Relaxed structures from a DFT study of interstitial H near the interface of amorphous Al2O3 on amorphous InGaZn4O7

They can include metastable forms and reference structures, such as a clean host or a free molecule. Learned potentials proposed many of the starting structures, and made any amorphous part.

A periodic cell (Al52Ga11HIn11O155Zn44, charge -1), relaxed in r2SCAN:
274
Lattice="11 0 0 0 11 0 0 0 25.5228" pbc="T T T"
Al 3.625 1.36 0.032
Zn 3.554 4.399 0.058
Zn 0.558 1.333 0.213
O 5.514 3.9 0.171
O 8.565 7.751 0.168
Al 10.681 4.583 0.357
Zn 2.235 6.978 0.394
Zn 5.078 8.64 0.377
Ga 6.651 0.5 0.511
Zn 10.513 7.915 0.488
O 7.008 9.731 0.572
In 7.563 5.815 0.677
O 3.197 8.845 0.799
Zn 8.625 2.3 1.434
O 5.993 7.205 1.416
O 2.975 5.603 1.451
O 3.951 1.889 1.685
O 10.429 1.561 1.834
O 6.875 1.365 2.115
O 7.773 3.974 2.07
O 10.847 4.476 2.146
O 0.849 7.613 2.123
In 7.74 8.448 2.114
In 5.709 3.208 2.263
Zn 4.449 6.533 2.383
Zn 1.333 5.717 2.604
O 8.643 6.584 2.554
Zn 2.357 8.905 2.654
Zn 10.74 10.892 2.796
O 9.535 9.38 2.906
Ga 3.039 0.962 3.023
O 1.675 10.692 2.985
Zn 0.335 2.779 3.171
O 4.891 4.904 3.315
Zn 10.475 7.727 3.606
O 3.783 7.906 3.635
O 6.927 9.586 3.629
In 8.956 4.821 3.65
Zn 6.292 0.633 3.841
O 2.169 2.444 3.789
O 4.395 10.98 3.772
O 5.488 2.538 4.338
O 1.965 5.462 4.448
Zn 5.266 8.938 4.45
In 3.445 3.851 4.646
Ga 8.626 10.035 4.559
O 10.215 3.35 4.715
O 10.268 0.172 4.776
Zn 5.753 5.783 4.831
O 0.926 8.377 4.894
O 9.983 6.258 5.015
Zn 2.603 7.297 5.106
O 7.648 0.435 5.339
O 7.571 5.036 5.281
Zn 0.952 10.309 5.323
Zn 4.256 0.508 5.635
O 6.368 7.399 5.608
O 8.976 8.595 5.628
In 0.403 4.819 5.765
Zn 9.454 1.592 5.895
Ga 8.15 6.869 5.929
O 4.654 4.686 6.074
O 2.426 0.257 6.167
In 6.441 3.255 6.152
O 5.007 9.746 6.195
O 1.873 3.583 6.667
In 10.732 7.954 6.673
O 5.355 1.466 6.918
O 3.286 7.707 6.855
Zn 6.591 10.803 6.879
Zn 1.538 1.669 7.029
O 8.222 2.498 7.088
Zn 5.388 8.153 7.283
O 0.625 6.163 7.426
O 0.777 9.555 7.433
Zn 2.858 9.589 7.388
O 10.72 1.501 7.587
O 8.912 7.049 7.697
Zn 4.679 5.121 7.957
O 6.212 3.981 8.195
Zn 2.373 6.779 8.251
O 6.722 9.579 8.368
Zn 4.199 1.204 8.471
Zn 9.757 2.909 8.534
Ga 1.995 3.835 8.54
O 5.602 6.73 8.575
Zn 7.068 2.295 8.682
Zn 0.106 10.884 8.673
O 2.552 2.116 8.928
Zn 10.225 5.782 8.919
O 3.826 10.317 8.912
O 3.142 5.115 9.15
Zn 7.144 5.458 9.166
In 8.312 8.53 9.195
O 8.823 4.495 9.292
O 0.4 4.042 9.386
O 9.53 10.171 9.642
O 5.694 1.39 9.699
O 2.361 7.75 9.854
Zn 5.648 10.278 10.041
O 8.589 2.071 10.064
O 1.176 0.003 10.321
O 10.446 7.174 10.254
O 7.527 7.072 10.442
Zn 5.498 7.304 10.416
In 2.847 9.628 10.708
Ga 8.52 0.376 10.757
In 2.248 1.696 11.074
Ga 8.462 3.707 11.107
O 6.667 4.178 11.092
Ga 1.089 7.268 11.061
Ga 5.581 2.556 11.175
O 4.759 8.857 11.247
O 7.224 10.212 11.214
Zn 0.423 4.402 11.342
Zn 3.498 5.096 11.255
Zn 10.753 9.975 11.399
O 3.856 3.178 11.497
Zn 8.997 6.964 11.741
O 3.618 0.301 11.825
O 9.638 4.97 11.82
H 6.562 1.713 12.005
O 1.713 5.761 12.037
O 4.93 6.169 11.968
O 1.195 8.825 12.039
O 0.673 2.642 12.102
O 9.675 0.395 12.175
O 9.422 8.671 12.626
Zn 6.477 5.316 12.756
O 8.473 2.773 12.954
Zn 4.722 7.869 12.997
Zn 7.746 9.596 12.991
Ga 10.135 1.938 13.062
Al 4.056 0.521 13.52
O 8.02 6.27 13.597
Zn 0.024 8.608 13.692
Zn 9.65 5.285 13.781
O 5.489 1.493 13.921
O 2.993 7.53 13.88
Zn 4.268 3.136 14.036
Al 2.002 6.063 14.018
O 2.902 1.626 14.127
Zn 1.438 2.808 14.129
O 6.334 8.335 14.088
Ga 7.074 2.399 14.161
O 2.769 4.441 14.212
O 0.232 6.713 14.225
O 6.21 4.109 14.302
O 10.669 3.874 14.419
O 4.196 9.953 14.387
O 0.033 1.31 14.467
O 7.309 10.556 14.644
O 1.242 9.658 14.828
Al 7.575 7.345 14.962
Al 2.842 8.902 14.962
Al 5.799 9.794 15.249
Al 0.383 0.043 15.546
O 7.853 1.88 15.799
O 9.04 7.859 15.843
Al 8.179 0.178 15.999
Al 5.906 4.79 16.003
O 4.365 5.713 16.018
O 1.818 5.994 15.982
Al 0.195 6.727 16.043
O 9.764 10.436 16.021
O 4.561 3.246 16.129
Al 10.801 3.84 16.145
Al 2.997 4.436 16.129
O 6.858 6.377 16.234
O 1.52 3.28 16.281
O 5.329 0.151 16.575
O 10.101 5.465 16.622
O 3.166 8.388 16.606
O 6.308 8.88 16.699
O 0.97 0.55 17.043
O 7.39 4.161 16.964
Al 9.748 8.966 16.984
Al 4.859 1.789 17.076
O 0.342 8.189 17.079
O 9.881 2.91 17.25
Al 3.507 6.5 17.409
Al 1.649 2.018 17.529
Al 7.986 2.558 17.511
Al 8.518 5.4 17.521
O 7.739 10.961 17.737
Al 6.411 7.459 17.796
Al 1.921 8.651 17.848
O 3.315 1.551 17.949
O 3.08 4.734 17.934
Al 6.073 10.23 17.974
O 6.176 2.336 18.195
O 5.016 6.569 18.45
O 7.768 6.611 18.588
O 2.419 7.195 18.645
O 9.5 9.421 18.69
O 1.109 2.937 18.941
O 2.219 10.039 18.852
O 8.804 1.887 19.068
Al 10.202 3.083 19.096
O 9.146 4.572 19.089
O 6 8.82 19.097
Al 8.934 0.126 19.23
O 5.088 0.123 19.336
Al 3.333 0.35 19.251
Al 2.508 4.187 19.482
Al 5.739 3.092 19.707
O 3.943 3.108 20.114
O 6.446 4.686 20.06
O 1.132 5.298 20.077
Al 5.188 5.929 20.084
Al 10.015 8.494 20.079
Al 8.179 5.623 20.152
O 0.74 8.411 20.172
O 10.685 0.253 20.277
Al 2.029 6.959 20.349
Al 1.188 10.148 20.435
O 9.353 6.98 20.478
Al 5.048 8.641 20.578
O 7.764 10.811 20.567
O 3.567 5.581 20.65
O 2.459 0.422 20.804
Al 6.107 0.337 20.851
O 10.52 3.038 20.943
O 3.319 8.337 20.994
O 5.913 2.063 21.142
O 5.855 7.15 21.202
Al 0.562 4.367 21.429
Al 10.743 1.438 21.669
O 9.523 9.183 21.655
O 5.311 9.983 21.672
Al 4.273 2.627 21.848
O 8.362 5.547 22.033
O 2.176 3.771 22.056
O 1.832 6.643 22.156
Al 9.029 7.294 22.198
Al 8.412 10.487 22.235
O 0.958 10.066 22.383
O 9.238 1.134 22.532
Al 3.28 5.334 22.518
Al 2.353 0.321 22.596
O 3.968 1.149 22.784
O 4.715 4.082 22.819
Al 2.978 8.07 22.764
O 1.065 1.621 22.938
O 6.845 0.32 23.016
O 10.781 4.813 22.975
O 7.633 7.941 23.01
Al 5.975 7.216 23.09
O 4.211 6.823 23.177
Al 8.95 4.583 23.35
O 10.436 7.49 23.287
O 7.548 3.378 23.405
Al 10.62 9.306 23.392
Al 5.078 10.564 23.393
O 3.266 9.844 23.5
Al 7.904 1.66 23.561
Al 0.819 6.36 23.677
Al 1.64 3.269 23.778
O 8.971 9.949 23.904
Al 6.037 4.221 24.004
O 2.272 5.096 24.103
O 5.753 8.864 24.099
O 6.543 5.88 24.214
O 1.94 7.868 24.242
Al 7.704 8.889 24.559
O 3.028 2.749 24.751
Al 2.121 9.573 25.022
O 5.052 0.414 25.091
O 0.399 3.164 25.119
O 9.073 4.732 25.133
O 0.298 9.538 25.108
O 8.028 1.478 25.286
O 0.338 6.155 25.446
O 2.179 0.332 25.484

A periodic cell (Al52Ga11HIn11O155Zn44, charge -1), relaxed in r2SCAN:
274
Lattice="11 0 0 0 11 0 0 0 25.5228" pbc="T T T"
Al 3.612 1.35 0.064
Zn 3.553 4.39 0.072
Zn 0.545 1.324 0.239
O 5.507 3.889 0.189
O 8.556 7.752 0.182
Al 10.673 4.574 0.367
Zn 2.236 6.971 0.401
Zn 5.073 8.633 0.39
Ga 6.641 0.5 0.52
Zn 10.506 7.905 0.481
O 7 9.731 0.588
In 7.553 5.81 0.689
O 3.193 8.84 0.804
O 5.987 7.199 1.434
Zn 8.61 2.304 1.45
O 2.975 5.599 1.462
O 3.942 1.881 1.716
O 10.412 1.559 1.857
O 6.859 1.369 2.126
O 7.747 3.971 2.093
O 0.846 7.61 2.113
In 7.733 8.447 2.133
O 10.838 4.474 2.155
In 5.682 3.196 2.302
Zn 4.448 6.519 2.407
Zn 1.329 5.71 2.603
O 8.643 6.581 2.556
Zn 2.349 8.904 2.653
Zn 10.732 10.893 2.822
O 9.53 9.37 2.944
O 1.67 10.688 3.012
Ga 3.034 0.96 3.067
Zn 0.323 2.785 3.188
O 4.867 4.884 3.351
Zn 10.483 7.716 3.595
O 3.776 7.909 3.635
In 8.929 4.829 3.667
O 6.932 9.582 3.655
Zn 6.306 0.61 3.841
O 2.156 2.453 3.803
O 4.402 10.979 3.796
O 5.457 2.5 4.408
O 1.937 5.48 4.456
Zn 5.231 8.976 4.454
Ga 8.637 10.034 4.592
O 10.198 3.376 4.726
In 3.404 3.864 4.701
O 10.276 0.174 4.795
Zn 5.729 5.782 4.864
O 0.908 8.377 4.884
O 9.942 6.297 5.034
Zn 2.588 7.312 5.105
O 7.655 0.449 5.343
O 7.552 5.035 5.3
Zn 0.989 10.322 5.317
O 6.359 7.417 5.583
Zn 4.334 0.62 5.661
O 8.947 8.64 5.739
In 0.368 4.854 5.775
Zn 9.456 1.602 5.907
Ga 8.131 6.891 5.951
O 2.48 0.313 6.118
O 4.653 4.673 6.109
In 6.461 3.26 6.187
O 4.994 9.796 6.204
O 1.865 3.631 6.648
In 10.724 7.988 6.684
O 3.299 7.728 6.837
Zn 6.631 10.813 6.898
Zn 1.577 1.695 7.009
O 5.426 1.484 7.053
O 8.222 2.485 7.125
Zn 5.429 8.192 7.276
Zn 2.969 9.65 7.312
O 0.585 6.198 7.444
O 0.841 9.577 7.37
O 10.752 1.537 7.555
O 8.787 6.988 7.753
Zn 4.699 5.127 7.995
O 6.268 4.045 8.215
Zn 2.369 6.833 8.231
O 6.725 9.561 8.342
Zn 9.745 2.908 8.518
Ga 2.007 3.865 8.524
O 5.62 6.752 8.538
Zn 4.277 1.225 8.602
Zn 0.144 10.893 8.597
Zn 7.027 2.355 8.773
O 2.587 2.139 8.853
Zn 7.316 5.643 8.882
O 3.873 10.337 8.907
Zn 10.249 5.786 8.97
O 3.127 5.169 9.123
O 8.827 4.498 9.304
In 8.3 8.601 9.313
O 0.419 4.032 9.399
O 9.623 10.19 9.597
O 2.287 7.766 9.85
O 5.747 1.409 9.954
O 8.588 2.077 10.044
Zn 5.659 10.237 10.072
O 1.185 0.009 10.246
O 10.399 7.199 10.283
O 7.522 7.037 10.446
Zn 5.516 7.237 10.406
Ga 8.635 0.385 10.73
In 2.832 9.626 10.659
In 2.201 1.715 10.98
O 7.379 10.103 11.009
Ga 8.46 3.722 11.085
Ga 1.043 7.293 11.087
Zn 3.458 5.141 11.232
O 4.734 8.803 11.188
Ga 5.458 2.586 11.35
O 6.648 4.02 11.283
O 3.726 3.226 11.39
Zn 0.438 4.387 11.362
Zn 10.81 10.05 11.424
O 3.511 0.31 11.754
O 9.648 4.966 11.812
Zn 8.961 6.995 11.789
O 1.691 5.778 12.035
O 4.918 6.157 11.972
O 1.159 8.841 12.069
O 9.769 0.486 12.152
O 0.785 2.675 12.174
O 9.291 8.721 12.672
Zn 6.468 5.356 12.777
H 5.718 10.518 12.831
O 8.501 2.706 12.853
Zn 7.504 9.645 12.929
Zn 4.678 7.894 12.986
O 5.703 1.888 13.098
Ga 10.23 2.027 13.138
Al 4.345 0.362 13.315
O 8.035 6.244 13.603
Zn 10.906 8.591 13.688
Zn 9.67 5.242 13.77
O 2.963 7.475 13.877
Al 1.966 6.015 13.993
Zn 1.721 2.525 14.148
Ga 7.18 2.547 14.111
Zn 4.37 3.197 14.055
O 6.303 8.255 14.127
O 3.354 1.528 14.204
O 2.765 4.38 14.199
O 0.172 6.657 14.181
O 0.265 1.183 14.367
O 10.505 3.681 14.388
O 6.255 4.175 14.375
O 4.127 9.883 14.464
O 7.253 10.533 14.686
O 1.164 9.52 14.893
Al 7.598 7.32 14.962
Al 2.798 8.83 14.984
Al 5.758 9.714 15.245
Al 0.381 10.967 15.554
O 7.808 1.891 15.753
O 9.086 7.824 15.836
O 1.74 5.926 15.922
Al 8.137 0.18 15.995
O 4.354 5.716 16.028
Al 0.126 6.705 16.012
O 9.732 10.44 16.017
O 4.595 3.251 16.141
Al 10.776 3.765 16.096
Al 2.964 4.444 16.11
Al 5.902 4.796 16.066
O 1.515 3.214 16.221
O 6.908 6.364 16.275
O 5.325 0.155 16.566
O 10.062 5.395 16.558
O 3.129 8.3 16.633
O 6.306 8.868 16.727
O 0.948 0.511 17.048
O 7.368 4.137 17.015
Al 9.746 8.96 16.987
Al 4.834 1.777 17.082
O 0.309 8.124 17.127
O 9.871 2.844 17.236
Al 3.53 6.499 17.436
Al 1.625 1.987 17.514
Al 7.959 2.526 17.524
Al 8.497 5.398 17.505
O 7.725 0.004 17.742
Al 6.426 7.461 17.834
O 3.29 1.537 17.948
O 3.052 4.728 17.911
Al 1.89 8.594 17.881
Al 6.062 10.234 17.973
O 6.153 2.31 18.211
O 5.037 6.542 18.468
O 7.784 6.608 18.611
O 2.431 7.158 18.681
O 9.47 9.419 18.689
O 2.208 10.01 18.849
O 1.094 2.934 18.908
O 8.784 1.897 19.096
Al 10.195 3.074 19.085
O 9.17 4.573 19.071
O 5.996 8.82 19.115
Al 8.922 0.132 19.242
Al 3.313 0.328 19.243
O 5.066 0.108 19.336
Al 2.491 4.169 19.458
Al 5.729 3.086 19.716
O 3.928 3.114 20.106
O 6.455 4.673 20.074
O 1.142 5.271 20.096
Al 5.198 5.917 20.113
Al 10.001 8.485 20.075
Al 8.201 5.604 20.154
O 0.73 8.397 20.163
O 10.67 0.241 20.276
Al 2.034 6.935 20.375
Al 1.176 10.132 20.434
O 9.367 6.963 20.492
Al 5.04 8.638 20.596
O 7.746 10.812 20.574
O 3.575 5.581 20.675
Al 6.085 0.335 20.848
O 2.441 0.412 20.797
O 10.532 3.021 20.937
O 3.31 8.333 21.014
O 5.882 2.055 21.15
O 5.851 7.151 21.222
Al 0.572 4.34 21.444
Al 10.733 1.424 21.673
O 9.505 9.174 21.654
O 5.3 9.985 21.684
Al 4.235 2.631 21.851
O 8.364 5.534 22.04
O 2.19 3.743 22.077
O 1.828 6.63 22.173
Al 9.024 7.284 22.206
Al 8.396 10.481 22.239
O 0.946 10.055 22.378
O 9.227 1.127 22.536
Al 3.283 5.325 22.537
Al 2.341 0.312 22.593
O 3.948 1.146 22.785
O 4.711 4.074 22.832
Al 2.972 8.064 22.782
O 1.054 1.607 22.946
O 6.836 0.315 23.036
O 10.782 4.792 22.984
O 7.63 7.926 23.028
Al 5.97 7.21 23.109
O 4.205 6.819 23.199
O 10.431 7.482 23.294
O 7.543 3.368 23.418
Al 8.945 4.572 23.361
Al 10.611 9.299 23.395
Al 5.067 10.569 23.404
O 3.252 9.843 23.512
Al 7.9 1.651 23.576
Al 0.812 6.348 23.687
Al 1.635 3.253 23.798
O 8.963 9.942 23.907
Al 6.031 4.207 24.021
O 2.268 5.084 24.116
O 5.748 8.862 24.111
O 6.535 5.868 24.228
O 1.93 7.862 24.254
Al 7.697 8.887 24.57
O 3.019 2.736 24.774
Al 2.111 9.57 25.035
O 5.039 0.414 25.104
O 0.39 3.151 25.133
O 9.065 4.724 25.144
O 0.288 9.535 25.109
O 8.026 1.472 25.301
O 2.167 0.323 25.519
O 0.331 6.143 25.453

A periodic cell (Al52Ga11HIn11O155Zn44, charge +1), relaxed in r2SCAN:
274
Lattice="11 0 0 0 11 0 0 0 25.5228" pbc="T T T"
O 2.175 0.317 0.011
Zn 3.571 4.393 0.044
Al 3.617 1.348 0.053
Zn 0.552 1.332 0.173
O 5.517 3.89 0.168
O 8.558 7.75 0.176
Zn 2.271 6.94 0.332
Al 10.676 4.582 0.351
Zn 10.518 7.904 0.428
Zn 5.092 8.637 0.375
Ga 6.647 0.501 0.51
O 7.004 9.73 0.58
In 7.554 5.819 0.653
O 3.209 8.83 0.781
Zn 8.616 2.314 1.411
O 2.99 5.602 1.441
O 6.01 7.2 1.44
O 3.962 1.858 1.716
O 10.426 1.568 1.819
O 6.872 1.368 2.118
O 7.761 3.995 2.057
O 10.845 4.471 2.147
O 0.868 7.604 2.104
In 7.746 8.454 2.117
In 5.706 3.197 2.257
Zn 4.454 6.528 2.382
Zn 1.351 5.703 2.57
O 8.704 6.614 2.592
Zn 2.366 8.883 2.596
Zn 10.695 10.897 2.74
O 9.544 9.364 2.951
O 1.674 10.674 3.027
Ga 3.062 0.952 3.06
Zn 0.335 2.77 3.165
O 4.851 4.868 3.301
Zn 10.469 7.668 3.511
In 8.956 4.81 3.627
O 3.795 7.92 3.63
O 6.96 9.605 3.644
O 2.157 2.412 3.829
Zn 6.296 0.648 3.855
O 4.389 10.981 3.881
O 5.502 2.531 4.371
O 1.948 5.458 4.445
Zn 5.285 8.962 4.416
Ga 8.66 10.027 4.589
O 10.204 3.361 4.715
In 3.434 3.835 4.66
O 10.295 0.179 4.767
Zn 5.765 5.704 4.781
O 0.919 8.4 4.866
Zn 1.065 10.357 5.038
O 9.958 6.318 5.051
Zn 2.585 7.296 5.052
O 7.697 0.476 5.318
O 7.581 4.995 5.272
O 6.352 7.351 5.502
Zn 4.261 0.415 5.776
In 0.381 4.823 5.751
O 8.898 8.659 5.82
Zn 9.439 1.591 5.894
Ga 8.132 6.855 5.882
O 4.651 4.671 6.091
O 2.381 0.17 6.214
In 6.451 3.232 6.171
O 5.18 9.722 6.235
In 10.749 7.953 6.584
O 1.823 3.556 6.656
O 3.216 7.738 6.829
Zn 6.724 10.819 6.871
O 5.384 1.448 7.029
Zn 1.495 1.636 7.011
O 8.194 2.456 7.15
Zn 5.239 8.014 7.096
O 0.583 6.158 7.434
Zn 2.669 9.565 7.46
O 10.69 1.455 7.613
O 8.725 6.853 7.715
O 0.711 9.357 7.707
Zn 4.681 5.118 7.979
O 6.241 4.032 8.214
Zn 2.319 6.811 8.257
Zn 4.205 1.294 8.543
Zn 9.694 2.853 8.547
Ga 1.961 3.846 8.511
O 5.612 6.788 8.507
O 7.001 9.867 8.515
Zn 0.029 10.852 8.694
Zn 6.986 2.335 8.78
Zn 7.313 5.616 8.823
O 2.527 2.127 8.898
O 3.749 10.366 8.881
Zn 10.257 5.701 8.95
O 3.112 5.132 9.11
In 8.434 8.476 9.094
O 0.39 4.006 9.417
O 8.788 4.449 9.351
Zn 5.551 10.254 9.682
O 9.511 10.119 9.797
O 5.68 1.361 9.935
O 2.498 7.723 9.911
O 8.521 2.011 10.094
O 10.472 7.146 10.232
O 1.142 0 10.316
O 7.567 7.105 10.393
Zn 5.57 7.317 10.37
In 2.868 9.645 10.725
Ga 8.493 0.337 10.802
In 2.138 1.729 11.001
Ga 1.119 7.278 11.033
Ga 8.408 3.684 11.115
Zn 3.48 5.14 11.201
O 4.959 8.995 11.184
O 6.581 3.911 11.338
Ga 5.398 2.47 11.39
Zn 0.402 4.417 11.382
O 3.703 3.209 11.477
Zn 10.797 10.011 11.464
H 6.329 9.846 11.57
Zn 8.988 6.954 11.738
O 7.184 10.354 11.653
O 3.493 0.339 11.824
O 9.595 4.952 11.838
O 4.954 6.207 11.901
O 1.714 5.776 12.03
O 1.252 8.828 12.023
O 0.657 2.655 12.138
O 9.608 0.351 12.289
O 9.54 8.616 12.652
Zn 6.463 5.325 12.76
O 8.434 2.666 12.878
Zn 4.793 7.857 13.002
O 5.632 1.645 13.137
Ga 10.146 1.983 13.144
Zn 8.218 9.804 13.264
Al 4.12 0.55 13.435
O 8.005 6.255 13.59
Zn 0.149 8.543 13.698
Zn 9.662 5.278 13.798
O 3.033 7.548 13.856
Al 2.031 6.077 14.021
Ga 7.105 2.458 14.131
Zn 4.311 3.271 14.077
Zn 1.547 2.701 14.153
O 2.728 4.433 14.217
O 0.242 6.641 14.223
O 6.308 8.31 14.16
O 3.173 1.683 14.279
O 6.183 4.106 14.327
O 4.252 9.999 14.331
O 0.217 1.206 14.361
O 10.502 3.703 14.397
O 7.255 10.641 14.658
O 1.286 9.632 14.844
Al 7.568 7.32 14.969
Al 2.903 8.923 14.953
Al 5.817 9.749 15.259
Al 0.388 0 15.55
O 7.799 1.917 15.769
O 9.055 7.848 15.812
Al 8.148 0.221 16.031
O 4.357 5.705 16.004
O 1.844 6.024 15.984
O 9.725 10.437 15.956
O 4.594 3.25 16.145
Al 10.74 3.774 16.12
Al 2.966 4.447 16.145
Al 5.902 4.79 16.064
Al 0.201 6.708 16.057
O 1.484 3.27 16.248
O 6.862 6.372 16.255
O 5.342 0.171 16.551
O 10.094 5.426 16.573
O 3.211 8.417 16.598
O 6.397 8.917 16.724
O 0.915 0.552 17.048
O 7.388 4.159 16.986
Al 9.738 8.969 16.966
Al 4.841 1.791 17.109
O 0.342 8.198 17.057
O 9.846 2.852 17.251
Al 3.521 6.502 17.409
Al 1.618 2.014 17.529
Al 8.517 5.405 17.522
Al 7.955 2.551 17.556
O 7.74 0.049 17.754
Al 6.426 7.481 17.821
Al 1.934 8.661 17.833
O 3.286 1.548 17.936
O 3.072 4.731 17.927
Al 6.081 10.262 17.991
O 6.16 2.346 18.212
O 5.032 6.559 18.437
O 7.786 6.628 18.589
O 2.424 7.202 18.628
O 9.479 9.438 18.666
O 2.218 10.05 18.837
O 1.091 2.951 18.924
O 8.779 1.922 19.125
Al 10.195 3.089 19.111
O 9.165 4.589 19.073
O 5.97 8.835 19.092
O 5.086 0.151 19.328
Al 8.946 0.156 19.262
Al 3.326 0.36 19.255
Al 2.508 4.192 19.485
Al 5.737 3.103 19.73
O 3.935 3.108 20.108
O 6.455 4.697 20.058
O 1.134 5.301 20.07
Al 5.192 5.936 20.085
O 0.729 8.418 20.142
Al 10 8.504 20.062
Al 8.191 5.626 20.154
O 10.673 0.263 20.267
Al 2.019 6.967 20.336
Al 1.18 10.151 20.424
O 9.36 6.984 20.477
O 3.568 5.584 20.64
Al 5.03 8.651 20.582
O 7.751 10.808 20.565
O 2.443 0.432 20.796
Al 6.101 0.351 20.867
O 10.529 3.044 20.951
O 3.299 8.345 20.984
O 5.901 2.075 21.159
O 5.847 7.165 21.197
Al 0.568 4.376 21.43
O 9.518 9.189 21.646
Al 10.739 1.441 21.676
O 5.287 9.996 21.668
Al 4.25 2.635 21.853
O 8.363 5.551 22.03
O 2.181 3.768 22.058
O 1.824 6.643 22.146
Al 9.027 7.299 22.195
Al 8.401 10.485 22.234
O 0.95 10.069 22.366
O 9.231 1.131 22.528
Al 3.281 5.342 22.514
Al 2.347 0.322 22.588
O 3.954 1.155 22.786
O 4.707 4.088 22.82
Al 2.964 8.078 22.754
O 6.834 0.323 23.008
O 1.061 1.617 22.951
O 10.783 4.823 22.973
O 7.629 7.94 23.009
Al 5.968 7.224 23.086
O 4.202 6.837 23.17
Al 8.952 4.583 23.342
O 10.427 7.499 23.293
O 7.549 3.382 23.402
Al 10.614 9.316 23.379
Al 5.066 10.572 23.395
O 3.253 9.852 23.5
Al 7.896 1.663 23.553
Al 0.807 6.36 23.662
Al 1.642 3.269 23.782
O 8.963 9.95 23.902
Al 6.037 4.219 23.997
O 2.279 5.1 24.103
O 5.752 8.871 24.097
O 6.525 5.884 24.214
O 1.924 7.874 24.23
Al 7.699 8.89 24.556
O 3.013 2.738 24.777
Al 2.118 9.572 25.019
O 5.046 0.413 25.096
O 0.388 3.166 25.11
O 9.069 4.737 25.129
O 0.292 9.55 25.101
O 8.02 1.477 25.28
O 0.343 6.148 25.44
